Relaxed surfaces of WNbO5 (P-1)

Miller indices refer to the conventional cell with roughly a = 6.7 Å, b = 4.9 Å, c = 5.5 Å, alpha = 90.0°, beta = 103.9°, gamma = 111.4°. A slab's termination, or an adsorbate's site, needn't be the most stable one. Unless it was free, the lattice is the bulk crystal's, which may come from another functional.

A (2-10) slab (8 Nb, 40 O and 8 W atoms), relaxed in r2SCAN+U with the first 36 atoms held:
56
Lattice="5.4482 0 0 -1.7457 9.7114 0 0 0 31.5911" pbc="T T F"
W 1.015 6.023 11.888
O 3.072 0.762 11.985
O 0.291 1.126 12.277
O 3.985 3.208 12.391
O 1.209 4.28 12.873
O -0.545 6.362 12.987
O 2.122 6.726 13.279
W 4.179 1.465 13.376
O -0.15 8.938 13.717
Nb 3.73 7.541 13.834
O 2.647 9.319 14.081
O 2.42 1.912 14.346
Nb 1.336 3.691 14.593
O -0.231 2.293 14.71
W 2.633 0.056 15.051
O 2.945 4.506 15.148
O 0.164 4.87 15.44
O 3.857 6.951 15.555
O 1.082 8.024 16.037
O 1.073 0.394 16.151
O 3.74 0.758 16.443
W 4.052 5.209 16.54
O 1.468 2.971 16.881
Nb -0.099 1.574 16.998
O 4.266 3.352 17.245
O 2.292 5.656 17.51
Nb 1.209 7.434 17.757
O -0.359 6.037 17.874
W 2.506 3.799 18.215
O 2.818 8.25 18.312
O 0.037 8.614 18.604
O 0.028 0.984 18.718
O 2.701 2.057 19.2
O 0.946 4.138 19.314
O 3.613 4.502 19.606
W -1.524 8.953 19.703
O 1.129 2.109 7.38
W 0.961 2.096 9.071
O 4.784 2.76 9.507
O 1.167 0.378 9.693
O 2.227 3.12 9.82
O -0.115 5.133 10.645
Nb 3.798 4.019 10.786
O 2.595 5.489 10.938
O 0.569 7.782 11.227
Nb -0.193 9.556 11.571
Nb -0.316 5.419 20.02
O -1.078 7.194 20.364
O 2.345 9.487 20.653
Nb 2.887 1.245 20.805
O 1.352 0.131 20.946
O 4.459 2.144 21.771
O 0.07 4.887 21.898
O 1.901 2.504 22.084
W 0.276 3.168 22.52
O 0.108 3.155 24.211

A (011) slab (16 Nb, 80 O and 16 W atoms), relaxed in r2SCAN+U:
112
Lattice="7.4236 0 0 0.9101 13.7109 0 0 0 27.2812" pbc="T T F"
O 1.768 10.681 7.157
O 0.608 7.019 7.322
O 5.873 10.715 7.401
O 1.3 3.992 7.468
O 7.961 12.85 7.542
O 5.086 3.632 7.92
O 3.522 5.769 8.087
Nb 3.39 10.596 8.108
W 7.474 10.983 8.07
O 3.951 12.575 8.125
Nb 3.014 3.674 8.209
W 6.897 3.852 8.169
O 3.501 8.751 8.236
O 2.86 1.808 8.309
O 7.304 1.998 8.434
O 5.653 7.497 8.755
O 5.068 0.56 8.918
Nb 7.544 7.363 8.917
O 7.748 9.391 8.907
Nb 6.895 0.297 9.022
W 3.889 7.066 9.265
W 3.263 0.189 9.385
O 6.981 5.316 9.351
O 7.201 11.916 9.616
O 2.835 10.921 9.774
O 2.636 4.072 9.918
O 1.865 6.842 9.918
O 2.154 13.581 9.947
O 4.619 5.755 10.627
O 4.915 12.546 10.732
O 3.32 1.47 10.847
O 3.896 8.351 10.799
W 2.665 5.593 11.239
O 6.388 0.481 11.255
O 6.883 7.332 11.266
W 2.994 12.387 11.331
Nb 6.412 5.094 11.464
O 6.055 3.273 11.56
O 6.434 10.054 11.605
Nb 6.734 11.855 11.627
O 0.859 5.073 11.688
O 1.189 11.876 11.825
O 0.979 2.188 12.204
O 1.488 8.948 12.169
O 3.606 10.801 12.302
O 3.224 3.992 12.368
Nb 3.331 8.974 12.425
Nb 2.834 2.218 12.486
W 6.584 1.695 12.632
O 2.827 6.704 12.701
W 7.077 8.466 12.655
O 3.17 13.547 12.702
O 5.881 5.686 13.132
O 6.16 12.52 13.23
O 4.608 1.493 13.27
O 5.134 8.318 13.302
O 7.378 0.393 13.954
O 0.48 7.218 13.986
O 7.262 9.901 14.026
O 6.631 3.025 14.124
W 5.435 0.244 14.601
O 2.262 2.006 14.555
W 5.928 7.016 14.623
O 2.829 8.875 14.553
Nb 2.255 6.493 14.77
Nb 2.668 13.448 14.831
O 1.864 4.718 14.888
O 2.392 11.62 14.954
O 4.11 6.523 15.052
O 4.51 13.474 15.087
O 4.809 10.546 15.431
O 4.23 3.637 15.568
Nb 6.688 10.566 15.629
O 6.457 5.438 15.696
O 6.988 12.368 15.651
Nb 6.1 3.616 15.792
W 3.005 10.034 15.925
O 5.629 1.379 15.99
W 2.423 3.118 16.017
O 6.124 8.23 16.001
O 1.768 7.241 16.408
O 1.193 0.36 16.457
O 1.084 9.875 16.524
O 0.469 2.956 16.628
O 3.224 1.868 17.338
O 2.452 4.639 17.338
O 3.845 8.84 17.309
O 3.163 11.501 17.482
O 6.221 10.506 17.64
O 5.531 3.395 17.905
W 1.825 8.522 17.871
W 1.199 1.645 17.991
Nb 5.617 8.413 18.234
Nb 4.967 1.348 18.339
O 7.444 8.151 18.338
O 5.674 13.03 18.349
O 6.859 1.213 18.501
O 5.208 6.712 18.822
O 2.228 6.902 18.947
Nb 2.074 5.037 19.047
O 2.498 13.671 19.02
W 5.615 4.859 19.087
O 2.048 9.846 19.13
Nb 2.608 11.826 19.148
O 1.566 2.941 19.169
W 5.948 11.439 19.186
O 7.426 5.078 19.336
O 5.461 9.572 19.714
O 3.789 4.719 19.788
O 4.48 1.692 19.934
O 7.549 11.706 19.855
O 4.231 11.74 20.099
